Relaxed surfaces of C9Ta6Mo6InMg4Ge (Cm)

Miller indices refer to the conventional cell with roughly a = 5.4 Å, b = 9.3 Å, c = 14.7 Å, beta = 87.6°. A slab's termination, or an adsorbate's site, needn't be the most stable one. Unless it was free, the lattice is the bulk crystal's, which may come from another functional.

A (001) slab (9 C, 1 Ge, 1 In, 4 Mg, 6 Mo and 6 Ta atoms), relaxed in r2SCAN with the first 15 atoms held:
27
Lattice="5.4 0 0 -2.686 4.6846 0 0 0 27.0497" pbc="T T F"
C 4.186 1.069 10.871
C 1.538 2.654 10.869
C -1.155 4.163 10.871
Ta 3.324 2.629 12.139
Ta 0.628 4.192 12.139
Ta 0.619 1.068 12.155
C 2.418 1.07 13.49
C -0.275 2.63 13.49
C 2.43 4.194 13.491
Ta 4.218 1.071 14.841
Ta 1.525 2.633 14.836
Ta -1.169 4.192 14.841
C 0.616 1.064 16.115
C 3.335 2.632 16.117
C 0.625 4.203 16.117
Mg 3.325 2.628 7.532
Mg 0.626 4.191 7.532
Ge 0.617 1.065 7.578
Mo 2.33 1.067 9.806
Mo -0.234 2.552 9.806
Mo 2.472 4.266 9.808
Mo 2.411 1.088 17.174
Mo -0.255 2.633 17.174
Mo 2.421 4.179 17.173
Mg 4.221 1.074 19.551
In 1.528 2.637 19.617
Mg -1.168 4.196 19.551

A (001) slab with C added as an adsorbate (10 C, 1 Ge, 1 In, 4 Mg, 6 Mo and 6 Ta atoms), relaxed in r2SCAN with the first 21 atoms held:
28
Lattice="5.4 0 0 -2.686 4.6846 0 0 0 27.0497" pbc="T T F"
Mg 4.221 1.074 6.248
In 1.528 2.637 6.183
Mg -1.168 4.196 6.248
Mo 2.411 1.088 8.625
Mo -0.255 2.633 8.625
Mo 2.421 4.179 8.627
C 0.616 1.064 9.685
C 3.335 2.632 9.683
C 0.625 4.203 9.683
Ta 4.218 1.071 10.959
Ta 1.525 2.633 10.964
Ta -1.169 4.192 10.959
C 2.418 1.07 12.309
C -0.275 2.63 12.309
C 2.43 4.194 12.309
Ta 0.619 1.068 13.645
Ta 3.324 2.629 13.661
Ta 0.628 4.192 13.661
C 4.186 1.069 14.929
C 1.538 2.654 14.931
C -1.155 4.163 14.929
Mo 2.362 1.065 15.95
Mo -0.25 2.578 15.948
Mo 2.46 4.244 16.142
Ge 0.73 1.259 18.203
C 2.482 4.282 18.23
Mg 3.279 2.341 18.352
Mg 0.401 4.005 18.351

A (001) slab with C added as an adsorbate (10 C, 1 Ge, 1 In, 4 Mg, 6 Mo and 6 Ta atoms), relaxed in r2SCAN with the first 21 atoms held:
28
Lattice="5.4 0 0 -2.686 4.6846 0 0 0 27.0497" pbc="T T F"
Mg 4.221 1.074 6.248
In 1.528 2.637 6.183
Mg -1.168 4.196 6.248
Mo 2.411 1.088 8.625
Mo -0.255 2.633 8.625
Mo 2.421 4.179 8.627
C 0.616 1.064 9.685
C 3.335 2.632 9.683
C 0.625 4.203 9.683
Ta 4.218 1.071 10.959
Ta 1.525 2.633 10.964
Ta -1.169 4.192 10.959
C 2.418 1.07 12.309
C -0.275 2.63 12.309
C 2.43 4.194 12.309
Ta 0.619 1.068 13.645
Ta 3.324 2.629 13.661
Ta 0.628 4.192 13.661
C 4.186 1.069 14.929
C 1.538 2.654 14.931
C -1.155 4.163 14.929
Mo 2.344 1.015 16.011
Mo 2.509 4.227 16.008
Mo -0.277 2.631 16.083
C -1.155 4.16 17.383
Ge 0.671 1.002 18.394
Mg 3.173 2.65 18.482
Mg 0.693 4.338 18.48

A (001) slab with O added as an adsorbate (9 C, 1 Ge, 1 In, 4 Mg, 6 Mo, 1 O and 6 Ta atoms), relaxed in r2SCAN with the first 21 atoms held:
28
Lattice="5.4 0 0 -2.686 4.6846 0 0 0 27.0497" pbc="T T F"
Mg 4.221 1.074 6.248
In 1.528 2.637 6.183
Mg -1.168 4.196 6.248
Mo 2.411 1.088 8.625
Mo -0.255 2.633 8.625
Mo 2.421 4.179 8.627
C 0.616 1.064 9.685
C 3.335 2.632 9.683
C 0.625 4.203 9.683
Ta 4.218 1.071 10.959
Ta 1.525 2.633 10.964
Ta -1.169 4.192 10.959
C 2.418 1.07 12.309
C -0.275 2.63 12.309
C 2.43 4.194 12.309
Ta 0.619 1.068 13.645
Ta 3.324 2.629 13.661
Ta 0.628 4.192 13.661
C 4.186 1.069 14.929
C 1.538 2.654 14.931
C -1.155 4.163 14.929
Mo 2.338 1.059 15.985
Mo -0.244 2.574 16.011
Mo 2.474 4.255 15.983
Ge 0.783 0.77 18.248
O -0.194 2.491 18.323
Mg 3.265 2.604 18.297
Mg 0.675 4.23 18.298

A (001) slab with O added as an adsorbate (9 C, 1 Ge, 1 In, 4 Mg, 6 Mo, 1 O and 6 Ta atoms), relaxed in r2SCAN with the first 21 atoms held:
28
Lattice="5.4 0 0 -2.686 4.6846 0 0 0 27.0497" pbc="T T F"
Ge 0.617 1.065 6.328
Mg 3.325 2.628 6.282
Mg 0.626 4.191 6.282
Mo 2.33 1.067 8.556
Mo -0.234 2.552 8.556
Mo 2.472 4.266 8.558
C 4.186 1.069 9.621
C 1.538 2.654 9.619
C -1.155 4.163 9.621
Ta 0.619 1.068 10.905
Ta 3.324 2.629 10.889
Ta 0.628 4.192 10.889
C 2.418 1.07 12.24
C -0.275 2.63 12.24
C 2.43 4.194 12.241
Ta 4.218 1.071 13.591
Ta 1.525 2.633 13.586
Ta -1.169 4.192 13.591
C 0.616 1.064 14.865
C 3.335 2.632 14.867
C 0.625 4.203 14.867
Mo 2.413 1.086 15.903
Mo 2.423 4.183 15.902
Mo -0.264 2.63 15.983
O -0.305 2.633 18.194
Mg 4.204 0.946 18.286
Mg -1.186 4.326 18.284
In 1.846 2.636 18.439

A (001) slab (9 C, 1 Ge, 1 In, 4 Mg, 6 Mo and 6 Ta atoms), relaxed in HSE06+D4 with the first 21 atoms held:
27
Lattice="5.4 0 0 -2.686 4.6846 0 0 0 27.0497" pbc="T T F"
Mg 4.221 1.074 6.248
In 1.528 2.637 6.183
Mg -1.168 4.196 6.248
Mo 2.411 1.088 8.625
Mo -0.255 2.633 8.625
Mo 2.421 4.179 8.627
C 0.616 1.064 9.685
C 3.335 2.632 9.683
C 0.625 4.203 9.683
Ta 4.218 1.071 10.959
Ta 1.525 2.633 10.964
Ta -1.169 4.192 10.959
C 2.418 1.07 12.309
C -0.275 2.63 12.309
C 2.43 4.194 12.309
Ta 0.619 1.068 13.645
Ta 3.324 2.629 13.661
Ta 0.628 4.192 13.661
C 4.186 1.069 14.929
C 1.538 2.654 14.931
C -1.155 4.163 14.929
Mo 2.328 1.067 15.96
Mo -0.233 2.55 15.96
Mo 2.473 4.269 15.96
Ge 0.617 1.065 18.162
Mg 3.322 2.625 18.185
Mg 0.625 4.188 18.185

A (001) slab with C added as an adsorbate (10 C, 1 Ge, 1 In, 4 Mg, 6 Mo and 6 Ta atoms), relaxed in HSE06+D4 with the first 21 atoms held:
28
Lattice="5.4 0 0 -2.686 4.6846 0 0 0 27.0497" pbc="T T F"
Mg 4.221 1.074 6.248
In 1.528 2.637 6.183
Mg -1.168 4.196 6.248
Mo 2.411 1.088 8.625
Mo -0.255 2.633 8.625
Mo 2.421 4.179 8.627
C 0.616 1.064 9.685
C 3.335 2.632 9.683
C 0.625 4.203 9.683
Ta 4.218 1.071 10.959
Ta 1.525 2.633 10.964
Ta -1.169 4.192 10.959
C 2.418 1.07 12.309
C -0.275 2.63 12.309
C 2.43 4.194 12.309
Ta 0.619 1.068 13.645
Ta 3.324 2.629 13.661
Ta 0.628 4.192 13.661
C 4.186 1.069 14.929
C 1.538 2.654 14.931
C -1.155 4.163 14.929
Mo 2.354 1.065 15.92
Mo -0.247 2.573 15.92
Mo 2.457 4.242 16.094
Ge 0.72 1.242 18.123
C 2.47 4.266 18.155
Mg 3.275 2.34 18.288
Mg 0.4 4.006 18.289
